Relaxed structures: amorphous SiO2/HfO2 with an oxide layer of 75% Zr and 25% W

Each slab has the added oxide between SiO2 below and HfO2 above. Learned potentials melted, quenched and relaxed it. DFT then relaxed only its middle, for up to 12 steps.

A slab (Hf24O114Si24W2Zr6), relaxed in r2SCAN:
170
Lattice="10.5 0 0 0 10.5 0 0 0 30" pbc="T T F"
O 3.506 0.895 5.345
O 6.03 0.002 5.472
O 0.724 1.404 5.495
O 8.492 1.073 5.573
O 3.828 8.836 5.784
Si 4.524 10.298 6.008
Si 2.151 1.126 6.228
O 1.508 7.546 6.345
Si 7.138 0.727 6.418
Si 9.848 1.529 6.352
O 7.426 4.479 6.401
O 4.62 3.964 6.457
O 1.972 4.996 6.554
O 9.909 5.659 6.635
O 9.697 3.078 6.759
Si 2.565 8.672 6.828
O 1.912 10.171 6.95
O 6.497 2.115 6.988
Si 0.924 6.165 7.019
O 2.488 2.455 7.124
Si 6.124 3.7 7.06
Si 3.104 3.962 7.124
Si 8.919 4.444 7.107
O 4.598 0.019 7.646
O 7.571 10.186 7.601
O 9.974 0.565 7.666
O 3.237 8.404 8.303
Si 8.942 10.105 8.484
O 6.092 4.233 8.603
O 3.309 4.565 8.589
O 0.801 6.593 8.589
O 8.658 4.427 8.726
O 9.435 8.549 8.718
Si 4.135 9.627 8.931
O 5.549 8.895 9.362
Si 4.656 4.399 9.525
Si 10.322 7.461 9.544
O 7.014 6.577 9.622
O 8.878 0.322 9.929
Si 8.174 5.439 9.921
O 3.426 10.35 10.162
O 9.443 6.361 10.335
Si 6.475 7.967 10.309
O 4.372 3.125 10.484
O 4.633 5.621 10.566
O 0.674 8.297 10.611
O 7.778 8.711 10.901
O 7.787 4.468 11.175
Si 8.196 10.234 11.261
O 6.824 0.567 11.468
O 2.857 7.249 11.585
O 5.542 7.738 11.609
Si 4.355 6.688 11.743
Si 3.191 0.059 11.763
O 2.815 1.619 11.961
Si 3.941 2.779 12.006
Si 1.542 8.133 11.952
O 2.034 9.621 12.351
O 4.565 10.265 12.581
O 9.109 10.294 12.587
Si 5.848 0.741 12.728
O 5.288 2.256 12.714
Si 8.131 4.549 12.761
O 3.358 3.934 12.974
O 9.749 4.693 12.965
O 0.681 7.438 13.123
O 7.355 5.913 13.249
O 4.51 6.176 13.272
O 7.64 3.33 13.708
O 6.708 0.577 14.09
Si 3.661 5.087 14.07
Zr 0.232 5.838 14.184
O 7.522 8.349 14.415
Zr 8.59 10.022 14.488
O 2.224 5.577 14.627
Si 7.516 6.775 14.605
O 8.987 6.268 15.155
Hf 6.978 2.35 15.277
O 4.957 2.211 15.428
O 4.315 4.804 15.531
O 10.052 9.578 15.711
O 6.454 6.354 15.773
O 8.455 1.145 15.886
O 0.358 4.763 16.094
O 3.18 0.191 16.308
O 2.492 2.882 16.613
O 7.357 3.973 16.557
W 3.873 1.667 16.809
Zr 2.332 5.004 16.846
Zr 9.098 5.073 17.002
W 5.566 5.322 17.096
Zr 10.056 0.276 17.322
O 1.508 6.731 17.463
O 4.186 6.457 17.578
O 5.526 1.256 17.739
O 8.783 6.842 17.689
O 10.298 2.278 17.784
O 4.801 3.837 17.802
O 6.464 5.927 18.541
O 8.632 0.394 18.664
O 1.076 0.321 18.799
O 2.323 4.286 18.829
O 10.098 8.971 18.821
O 3.284 1.691 18.877
O 9.536 4.353 18.883
O 3.22 9.015 18.948
Hf 1.394 7.911 19
Zr 8.528 2.4 19.181
O 6.819 3.569 19.21
O 6.546 8.576 19.234
Hf 1.308 2.391 19.264
Hf 4.659 7.637 19.401
Hf 8.52 7.775 19.353
Hf 5.285 2.239 19.484
O 10.473 6.837 20.029
O 2.726 6.783 20.054
O 7.033 1.369 20.232
O 9.982 1.906 20.395
Hf 3.009 10.396 20.518
Hf 10.292 10.406 20.528
Hf 3.115 4.962 20.614
Hf 6.645 4.972 20.609
Hf 9.938 5.088 20.705
O 4.959 6.101 20.65
O 8.13 6.315 20.702
Hf 6.496 10.043 20.694
O 4.789 0.772 20.796
O 1.669 1.252 20.985
O 4.751 3.651 20.992
O 1.257 4.008 21.047
O 1.343 9.093 21.019
O 8.45 9.259 21.035
O 4.762 8.839 21.108
O 8.344 3.779 21.175
O 3.068 4.932 22.76
O 6.572 4.931 22.755
O 10.083 4.931 22.759
O 3.076 10.18 22.767
O 6.58 10.181 22.769
O 10.081 10.182 22.763
O 3.079 2.404 22.96
O 6.584 2.406 22.957
O 10.082 2.405 22.962
O 3.075 7.655 22.961
O 6.577 7.655 22.952
O 10.076 7.656 22.955
Hf 1.33 3.522 23.248
Hf 4.83 3.521 23.241
Hf 8.333 3.52 23.244
Hf 1.326 8.773 23.248
Hf 8.328 8.773 23.247
Hf 4.827 8.773 23.251
Hf 3.073 6.183 24.345
Hf 6.575 6.185 24.34
Hf 10.076 6.187 24.345
Hf 3.081 0.935 24.351
Hf 6.582 0.938 24.351
Hf 10.082 0.933 24.351
O 1.326 4.893 24.721
O 4.823 4.892 24.71
O 8.326 4.894 24.711
O 1.328 10.142 24.723
O 4.83 10.143 24.724
O 8.335 10.142 24.721
O 1.332 2.084 24.778
O 4.833 2.085 24.771
O 8.331 2.085 24.778
O 1.322 7.335 24.774
O 4.828 7.332 24.773
O 8.323 7.335 24.772

A slab (Hf24O114Si24W2Zr6), relaxed in r2SCAN:
170
Lattice="10.5 0 0 0 10.5 0 0 0 30" pbc="T T F"
O 4.682 3.587 5.467
O 5.248 6.187 5.544
O 3.889 1.062 5.551
O 7.399 4.626 5.579
O 4.439 8.883 5.641
O 2.062 2.992 5.904
O 0.279 1.008 5.983
Si 5.783 4.693 5.962
Si 3.622 2.554 6.19
O 9.86 3.636 6.155
O 8.658 9.953 6.24
O 9.553 6.292 6.313
Si 5.192 7.603 6.339
Si 4.602 10.347 6.348
O 6.201 0.14 6.516
Si 0.587 2.57 6.475
Si 8.778 4.847 6.479
O 6.732 8.081 6.616
O 0.325 8.695 6.75
Si 10.162 10.208 6.781
Si 7.301 9.563 7.018
Si 10.303 7.266 7.404
O 5.727 4.439 7.555
O 4.367 7.405 7.709
O 3.867 2.398 7.809
O 4.069 10.345 7.893
O 8.222 4.952 8.026
O 1.017 6.368 8.02
O 0.714 2.523 8.091
O 10.142 0.188 8.335
O 9.318 7.638 8.648
O 7.586 9.566 8.621
Si 6.739 4.906 8.712
Si 4.22 1.172 8.835
Si 10.347 1.604 9.102
Si 4.479 6.776 9.182
O 3.209 5.785 9.398
O 5.959 6.138 9.382
O 8.977 2.323 9.506
Si 1.619 6.144 9.492
O 5.592 1.306 9.612
Si 8.512 8.65 9.633
O 6.859 3.739 9.838
O 3.175 1.117 10.06
O 4.446 8.001 10.226
O 0.77 5.006 10.298
O 0.74 1.573 10.436
O 1.512 7.484 10.411
Si 7.877 2.73 10.61
O 9.507 9.523 10.593
O 7.652 7.769 10.698
Si 2.215 1.908 11.042
Si 5.728 1.058 11.234
O 7.358 1.258 11.237
O 2.569 3.495 11.244
O 5.005 10.164 11.603
Si 1.323 4.453 11.731
Si 4.577 8.605 11.712
O 8.18 3.465 12.017
Si 1.699 7.564 12.021
Si 9.743 9.53 12.209
O 5.301 2.176 12.321
Si 7.389 7.744 12.321
O 3.128 8.254 12.408
O 0.387 3.369 12.527
O 1.666 5.92 12.546
O 2.05 1.322 12.557
O 5.792 7.969 12.56
O 0.494 8.505 12.581
O 10.035 0.56 12.702
O 8.378 8.944 12.879
Si 0.565 1.786 13.072
O 7.676 6.378 13.103
Zr 6.905 2.829 13.42
O 10.065 5.813 14.307
O 7.6 1.323 14.413
O 6.167 4.385 14.594
O 0.496 1.895 14.675
O 8.647 3.674 14.913
O 1.981 4.186 14.94
Hf 7.979 5.577 14.888
W 1.094 5.711 15.175
O 1.885 7.379 15.293
O 8.409 7.634 15.529
Zr 8.992 1.909 15.715
O 10.306 9.813 15.98
O 2.456 0.237 16.121
Zr 2.043 2.168 16.172
O 3.93 2.841 16.363
Zr 5.207 4.385 16.458
Zr 1.631 8.94 16.64
O 7.098 5.622 16.746
W 8.88 8.835 16.712
O 7.614 10.117 16.72
O 0.435 5.438 16.782
O 3.966 5.783 16.792
O 0.145 1.916 17.143
O 7.92 2.228 17.35
O 0.008 7.958 17.479
O 2.251 7.521 18.344
O 8.255 7.947 18.285
Zr 7.164 0.846 18.549
O 2.25 2.133 18.494
O 5.47 2.068 18.626
O 5.533 4.716 18.594
O 5.518 7.316 18.645
O 1.983 10.057 18.568
O 5.418 10.067 18.62
O 2.067 4.951 18.733
Hf 0.437 6.193 18.745
O 9.199 10.355 18.672
O 9.101 5.236 18.771
Hf 3.816 6.187 18.817
Hf 7.188 6.169 18.758
Hf 0.425 0.942 18.874
Hf 3.855 0.925 19.014
O 7.54 2.425 20.043
O 0.173 2.51 20.068
O 0.212 7.686 20.142
Hf 5.568 8.71 20.143
Hf 5.621 3.438 20.163
Hf 2.106 3.569 20.152
Hf 9.037 3.783 20.198
Hf 2.033 8.744 20.166
Hf 8.943 8.867 20.152
O 3.747 7.645 20.394
O 3.811 2.361 20.473
O 7.332 7.598 20.457
O 7.281 10.18 20.509
O 3.846 4.896 20.56
O 7.228 4.917 20.568
O 0.363 4.972 20.617
O 0.372 10.211 20.635
O 3.72 10.182 20.6
O 2.047 3.8 22.26
O 5.545 3.8 22.259
O 9.041 3.801 22.262
O 5.557 9.049 22.26
O 2.056 9.05 22.256
O 9.052 9.052 22.256
O 2.049 1.079 22.45
O 5.55 1.078 22.456
O 9.049 1.082 22.453
O 2.05 6.328 22.454
O 5.552 6.329 22.456
O 9.051 6.329 22.455
Hf 0.299 5.216 22.742
Hf 3.8 5.216 22.74
Hf 7.299 5.214 22.744
Hf 0.299 10.467 22.735
Hf 3.799 10.465 22.739
Hf 7.3 10.465 22.743
Hf 2.047 2.551 23.843
Hf 5.546 2.553 23.845
Hf 9.046 2.552 23.846
Hf 2.053 7.803 23.841
Hf 5.554 7.802 23.846
Hf 9.053 7.802 23.843
O 0.292 3.847 24.216
O 7.29 3.847 24.22
O 3.795 3.85 24.217
O 0.302 9.098 24.209
O 3.804 9.101 24.217
O 7.305 9.098 24.219
O 0.299 1.404 24.266
O 3.794 1.407 24.265
O 7.298 1.405 24.27
O 0.303 6.656 24.27
O 3.802 6.659 24.265
O 7.304 6.655 24.271

A slab (Hf24O114Si24W2Zr6), relaxed in r2SCAN:
170
Lattice="10.5 0 0 0 10.5 0 0 0 30" pbc="T T F"
O 6.951 3.549 5.429
O 6.337 0.711 5.498
O 4.456 2.57 5.799
O 8.089 6.135 5.754
O 9.718 8.455 5.811
Si 6.037 2.273 5.94
O 7.079 8.586 5.981
O 1.895 8.942 5.963
O 0.237 0.528 6.106
Si 8.378 7.651 6.346
O 2.039 2.406 6.436
Si 7.242 4.876 6.401
Si 0.393 9.435 6.405
Si 6.135 9.835 6.42
O 3.613 6.975 6.49
O 4.548 9.423 6.47
O 5.799 5.492 6.795
Si 3.227 8.515 6.818
O 9.952 2.892 6.927
Si 0.662 1.818 7.012
Si 3.451 2.865 7.055
O 3.433 4.455 7.337
Si 4.321 5.8 7.361
O 6.229 2.314 7.538
O 8.01 4.345 7.746
O 8.595 7.397 7.934
O 6.647 10.227 7.917
O 0.296 9.447 8.018
Si 8.977 3.139 8.209
O 2.76 8.645 8.392
Si 6.831 1.205 8.538
O 3.767 2.085 8.472
O 0.946 1.65 8.622
O 8.358 1.677 8.64
O 4.397 6.359 8.857
Si 1.286 8.733 9.079
O 0.512 7.299 9.256
Si 9.368 7.386 9.356
O 9.748 3.657 9.527
O 5.793 1.172 9.8
Si 4.232 1.659 9.982
Si 1.46 1.792 10.137
O 8.897 6.081 10.115
O 2.809 0.923 10.28
O 8.902 8.602 10.323
O 1.869 3.31 10.426
Si 4.202 6.219 10.45
O 1.695 9.168 10.583
Si 9.394 4.691 10.715
O 2.808 5.56 10.921
O 5.515 5.427 10.992
O 4.054 7.725 10.959
O 0.425 1.329 11.275
O 4.413 2.574 11.338
O 8.01 4.222 11.406
Si 3.033 8.864 11.488
Si 1.815 4.458 11.554
O 0.224 4.892 11.629
O 8.636 0.243 11.723
O 6.646 9.097 11.689
Si 8.26 9.166 11.697
O 4.15 10.063 11.651
Si 6.681 4.952 12.01
Si 9.863 1.017 12.422
Si 5.53 9.952 12.487
O 6.087 0.976 12.659
Si 5.248 2.361 12.715
O 6.128 3.705 12.902
O 7.093 6.207 12.917
O 2.496 8.47 12.942
O 2.334 4.033 13.024
O 9.336 2.42 13.114
O 8.771 8.496 13.107
O 10.349 0.142 13.676
O 5.135 9.31 13.918
O 4.495 2.223 14.162
O 8.905 4.757 14.393
Zr 8.215 6.83 14.418
W 8.608 3.028 14.724
Zr 3.46 8.508 14.664
Zr 2.992 3.548 14.851
Zr 9.051 9.788 14.937
O 7.885 1.067 15.014
O 3.396 6.609 15.14
O 7.382 8.535 15.313
O 6.919 3.369 15.431
O 2.195 9.968 15.384
O 9.874 7.869 15.518
O 1.662 2.17 15.585
O 7.003 6.136 15.919
O 1.795 4.762 15.954
Zr 5.912 1.53 16.055
O 9.672 2.83 16.099
O 4.351 4.091 16.276
O 10.303 0.036 16.496
W 1.484 0.612 16.585
O 3.981 1.207 16.683
O 4.407 8.561 16.665
Hf 6.199 4.609 17.023
Hf 3.148 6.073 17.035
Hf 6.383 7.852 16.988
O 6.235 10.344 17.003
O 9.95 5.415 17.107
Hf 0.621 3.849 17.305
Hf 10.233 7.285 17.421
O 5.109 6.259 17.637
O 6.506 2.489 17.817
O 1.769 7.436 17.781
O 8.306 7.859 17.851
Hf 4.324 10.177 17.877
O 2.208 10.122 17.984
O 1.144 1.922 18.099
O 2.127 4.821 18.429
O 7.405 5.046 18.511
O 6.306 8.463 19.028
O 10.284 8.845 19.091
O 10.186 3.82 19.427
O 5.285 0.564 19.535
O 9.15 1.278 19.497
O 3.752 8.868 19.518
Hf 7.21 1.624 19.595
O 10.017 6.363 19.666
Hf 1.709 8.689 19.675
Hf 8.414 8.421 19.776
Hf 8.474 5.021 20.033
Zr 0.546 1.735 20.097
Hf 1.185 5.148 20.165
Hf 5.381 9.314 20.486
O 1.664 0.002 20.586
O 7.508 3.268 20.645
O 7.43 10.119 20.634
O 1.834 3.279 20.719
O 7.669 6.835 20.713
O 2.075 6.916 20.655
O 0.753 1.597 22.311
O 6.002 1.598 22.318
O 0.753 5.098 22.312
O 6.003 5.097 22.318
O 0.754 8.597 22.313
O 6.004 8.596 22.317
O 3.281 1.592 22.513
O 8.529 1.593 22.513
O 3.281 5.093 22.511
O 8.53 5.093 22.512
O 3.282 8.593 22.509
O 8.531 8.592 22.514
Hf 2.168 3.342 22.796
Hf 7.417 3.343 22.802
Hf 2.168 6.842 22.796
Hf 7.417 6.842 22.802
Hf 2.169 10.342 22.797
Hf 7.418 10.341 22.802
Hf 4.754 1.591 23.902
Hf 10.006 1.592 23.897
Hf 4.753 5.092 23.902
Hf 10.005 5.092 23.898
Hf 4.753 8.591 23.901
Hf 10.006 8.591 23.899
O 0.8 3.344 24.268
O 3.608 3.343 24.324
O 6.049 3.344 24.276
O 8.86 3.343 24.324
O 0.801 6.845 24.27
O 3.608 6.842 24.323
O 6.049 6.845 24.276
O 8.86 6.841 24.326
O 0.8 10.346 24.27
O 3.609 10.342 24.324
O 6.049 10.344 24.274
O 8.861 10.342 24.325

A slab (Hf24O114Si24W2Zr6), relaxed in r2SCAN:
170
Lattice="10.5 0 0 0 10.5 0 0 0 30" pbc="T T F"
O 7.549 8.555 5.46
O 9.002 6.321 5.641
O 10.416 8.448 5.596
O 5.518 10.246 5.804
O 6.22 2.295 5.991
Si 8.935 7.883 6.001
O 3.552 1.296 6.101
O 8.865 1.651 6.184
O 2.268 9.375 6.213
O 0.997 1.225 6.329
O 2.024 6.709 6.253
O 0.493 4.634 6.399
Si 5.123 1.172 6.481
O 8.237 4.099 6.451
Si 1.264 8.144 6.5
Si 6.49 9.203 6.538
Si 2.34 0.419 6.735
Si 7.66 2.62 6.703
Si 9.44 5.14 6.669
Si 1.809 5.321 7.12
Si 10.136 1.412 7.154
O 3.163 4.462 7.422
O 5.609 8.139 7.394
O 8.773 8.165 7.609
O 7.305 10.165 7.587
O 9.89 0.076 8.033
O 0.75 8.021 8.049
O 5.156 1.197 8.119
O 9.471 5.821 8.147
O 10.246 2.674 8.183
O 2.434 0.303 8.345
O 7.465 2.416 8.307
Si 8.641 9.618 8.311
O 1.423 5.681 8.673
O 5.323 3.706 8.819
Si 4.047 4.688 8.814
O 4.529 6.225 8.825
Si 0.167 6.698 8.845
Si 5.025 7.752 8.87
Si 6.013 2.256 9.016
O 3.753 8.69 9.286
Si 2.924 10.038 9.673
Si 10.439 2.568 9.838
O 6.218 7.783 9.948
O 8.31 9.331 9.882
O 1.521 2.681 10.175
O 3.34 4.471 10.261
O 0.138 7.259 10.309
O 10.049 1.123 10.54
O 9.688 3.855 10.526
O 3.89 0.467 10.572
O 6.11 1.867 10.553
O 1.585 9.8 10.551
Si 7.122 8.761 10.844
Si 2.305 3.675 11.189
Si 5.278 0.722 11.338
O 6.196 9.932 11.384
Si 0.37 10.477 11.404
Si 10.063 4.659 11.919
Si 0.008 7.6 11.872
O 9.98 9.169 11.896
O 1.192 4.594 11.951
O 9.663 6.226 12.222
O 7.502 7.985 12.237
O 3.069 2.851 12.342
O 0.953 0.683 12.738
O 5.018 1.155 12.845
O 1.198 7.655 12.961
O 9.215 3.891 13.063
Si 4.14 2.37 13.454
O 5.097 3.567 13.901
O 7.565 5.906 13.912
W 7.191 7.744 14.092
Si 8.492 4.602 14.335
O 7.468 9.556 14.503
Zr 1.244 1.215 14.609
O 5.539 7.523 14.553
O 3.391 1.711 14.747
O 1.197 3.348 14.763
Zr 1.634 8.21 14.829
O 7.621 3.537 15.143
O 10.042 0.479 15.303
O 9.622 5.253 15.268
O 2.304 10.017 15.258
O 2.885 6.961 15.45
O 8.274 7.666 15.7
Zr 5.742 3.605 15.765
O 3.596 4.31 15.965
Zr 8.72 9.832 16.114
W 1.986 3.742 16.329
O 0.169 8.295 16.285
O 5.587 1.712 16.469
O 4.653 8.986 16.459
Zr 4.007 0.284 16.582
O 5.909 5.469 16.579
O 1.703 1.884 16.731
Hf 9.661 6.524 16.718
Hf 4.501 7.03 16.65
O 1.049 5.218 16.855
O 7.9 0.254 17.634
O 8.262 6.327 18.08
O 2.814 7.034 18.228
O 2.617 10.391 18.214
O 2.539 3.578 18.322
O 5.097 0.24 18.388
O 7.735 3.443 18.35
O 5.257 3.494 18.385
Hf 6.54 1.683 18.529
O 5.389 6.921 18.514
O 0.062 10.403 18.476
O 0.091 3.428 18.631
O 0.166 6.941 18.583
Hf 6.569 5.183 18.69
Hf 1.256 1.654 18.816
Zr 1.355 8.718 18.761
Hf 1.343 5.207 18.992
O 8.108 8.652 19.836
O 7.995 1.538 20.009
Hf 9.055 3.391 19.962
Hf 3.994 3.458 19.976
Hf 9.073 6.938 20.006
Hf 4.063 7.062 20.004
Hf 9.119 10.334 19.965
Hf 4.003 10.404 20.009
O 2.778 1.706 20.1
O 2.714 8.726 20.188
O 2.83 5.247 20.262
O 7.964 5.193 20.264
O 0.005 1.648 20.449
O 5.329 1.765 20.405
O 5.317 5.17 20.412
O 0.089 8.695 20.434
O 0.002 5.201 20.476
O 5.181 8.752 20.509
O 4.122 3.453 22.111
O 9.374 3.457 22.101
O 9.374 6.949 22.101
O 4.123 6.95 22.111
O 9.378 10.449 22.101
O 4.127 10.45 22.109
O 1.402 3.445 22.303
O 6.649 3.449 22.306
O 1.402 6.945 22.305
O 6.651 6.948 22.307
O 1.404 10.446 22.3
O 6.652 10.448 22.302
Hf 0.292 1.694 22.585
Hf 5.539 1.697 22.595
Hf 0.288 5.196 22.588
Hf 5.537 5.199 22.596
Hf 0.291 8.694 22.586
Hf 5.54 8.699 22.594
Hf 2.872 3.444 23.695
Hf 8.127 3.448 23.689
Hf 2.874 6.944 23.695
Hf 8.128 6.946 23.69
Hf 2.874 10.444 23.692
Hf 8.128 10.447 23.687
O 1.727 1.693 24.116
O 4.17 1.698 24.066
O 6.982 1.697 24.116
O 9.422 1.7 24.055
O 1.726 5.193 24.118
O 4.167 5.199 24.069
O 6.98 5.198 24.119
O 9.42 5.2 24.062
O 1.727 8.696 24.117
O 4.169 8.697 24.066
O 6.981 8.699 24.117
O 9.422 8.697 24.057

A slab (Hf24O114Si24W2Zr6), relaxed in r2SCAN:
170
Lattice="10.5 0 0 0 10.5 0 0 0 30" pbc="T T F"
O 5.884 4.93 5.428
O 6.747 2.186 5.514
O 7.482 9.965 5.58
O 4.007 6.961 5.713
O 6.456 7.503 5.726
O 4.28 2.982 5.877
O 2.08 8.963 5.92
O 2.395 1.121 5.996
O 1.597 6.34 6.05
Si 5.82 3.424 6.084
O 1.711 3.65 6.08
Si 5.43 6.338 6.155
Si 7.099 0.85 6.38
Si 2.645 7.499 6.402
O 8.898 7.745 6.439
Si 7.484 8.54 6.392
Si 2.865 2.581 6.517
O 9.919 5.189 6.499
Si 1.023 4.974 6.691
Si 1.762 10.338 6.751
O 0.201 0.15 7.08
O 5.765 0.5 7.28
Si 9.241 6.435 7.329
O 8.332 1.097 7.4
O 6.34 3.605 7.625
O 5.428 6.012 7.771
O 7.07 8.876 7.94
O 7.943 5.783 8.02
O 2.886 7.628 8.007
O 3.097 2.569 8.116
Si 9.657 0.679 8.211
O 2.472 10.2 8.194
O 1.308 4.886 8.293
Si 6.574 5.019 8.407
O 10.321 6.966 8.45
Si 6.027 9.979 8.531
Si 3.154 8.936 8.928
O 10.076 2.051 9.005
Si 2.441 3.774 9.087
O 4.735 9.194 9.059
O 9.35 10.141 9.455
O 6.473 0.386 9.753
O 3.83 4.217 9.828
O 6.395 4.777 9.973
Si 9.852 6.827 9.995
O 1.588 3.083 10.282
O 9.941 5.271 10.414
O 2.627 8.924 10.435
Si 0.171 2.375 10.514
O 8.512 7.471 10.606
Si 5.173 4.032 10.761
O 0.51 7.539 10.838
Si 9.306 0.035 11.046
O 5.72 2.529 11.113
Si 6.419 1.041 11.224
O 0.233 0.892 11.269
O 2.845 6.4 11.334
Si 1.994 7.763 11.328
O 8.054 0.956 11.517
O 9.805 3.162 11.638
Si 9.797 4.751 11.954
O 4.888 4.886 12.111
O 9.636 9.407 12.166
O 5.649 0.155 12.321
Si 4.01 6.193 12.491
O 4.778 7.619 12.464
O 8.538 5.467 12.653
Zr 8.621 7.501 12.659
O 1.78 8.327 12.84
O 0.571 5.207 12.889
Zr 0.735 10.133 13.417
O 7.236 8.484 13.494
Zr 5.399 9.101 13.603
O 1.803 1.272 13.806
O 3.21 6.003 13.883
Zr 1.313 6.482 14.166
O 9.938 7.5 14.315
O 9.574 0.293 14.49
O 4.165 10.116 15.024
O 1.472 9.258 15.089
Si 2.024 2.133 15.205
O 5.071 7.586 15.169
O 3.173 3.257 15.446
O 0.583 2.794 15.564
O 6.886 10.208 15.604
Si 2.723 9.958 15.811
W 8.607 0.005 15.961
O 0.727 5.845 16.008
O 7.501 7.156 16.044
O 5.924 5.001 16.132
O 2.362 0.963 16.3
Hf 9.415 7.001 16.381
W 5.758 6.85 16.621
O 5.5 1.88 16.745
Hf 4.675 3.614 16.749
O 8.864 5.056 16.819
O 9.334 9.114 16.752
Hf 0.113 4.083 16.932
O 8.764 1.435 17.015
O 3.235 9.158 17.095
Zr 5.203 10.418 17.114
O 4.116 6.097 17.475
O 5.65 8.451 17.628
O 1.477 4.138 18.401
O 9.651 6.868 18.4
O 6.696 6.414 18.536
O 6.842 0.203 18.567
O 9.556 3.453 18.666
O 4.221 3.627 18.744
O 1.24 10.358 18.723
O 6.961 3.647 18.758
O 4.246 0.234 18.933
Hf 7.94 1.894 18.906
Hf 8.346 5.279 18.928
O 1.902 7.235 18.923
Zr 2.952 5.466 19.007
Hf 2.754 9.166 19.077
O 9.287 1.476 20.228
Hf 5.599 3.826 20.249
Hf 5.821 7.149 20.248
Hf 0.227 7.216 20.218
O 4.428 8.594 20.228
Hf 0.472 3.594 20.27
O 9.661 8.832 20.322
Hf 5.726 10.347 20.264
Hf 0.195 0.027 20.355
O 4.458 5.587 20.377
O 9.686 5.362 20.45
O 6.49 1.854 20.604
O 1.449 1.909 20.769
O 1.737 5.179 20.75
O 6.987 5.304 20.759
O 6.917 8.8 20.765
O 1.672 8.902 20.832
O 0.469 0.092 22.405
O 5.721 0.09 22.407
O 0.466 3.58 22.416
O 5.716 3.579 22.409
O 0.468 7.078 22.405
O 5.719 7.08 22.403
O 2.994 0.083 22.596
O 8.244 0.086 22.604
O 2.99 3.579 22.61
O 8.241 3.583 22.613
O 2.99 7.076 22.594
O 8.241 7.084 22.601
Hf 1.874 1.83 22.895
Hf 7.126 1.833 22.897
Hf 1.873 5.327 22.895
Hf 7.126 5.332 22.892
Hf 1.878 8.83 22.882
Hf 7.128 8.834 22.891
Hf 4.46 0.079 23.987
Hf 9.713 0.083 23.99
Hf 4.461 3.577 23.992
Hf 9.71 3.582 23.999
Hf 4.459 7.077 23.982
Hf 9.71 7.083 23.988
O 0.501 8.834 24.35
O 0.502 1.829 24.369
O 3.31 1.825 24.421
O 5.75 1.831 24.366
O 8.562 1.832 24.426
O 0.5 5.334 24.366
O 3.311 5.332 24.418
O 5.75 5.331 24.359
O 8.56 5.338 24.42
O 3.311 8.827 24.408
O 5.749 8.831 24.354
O 8.563 8.833 24.419
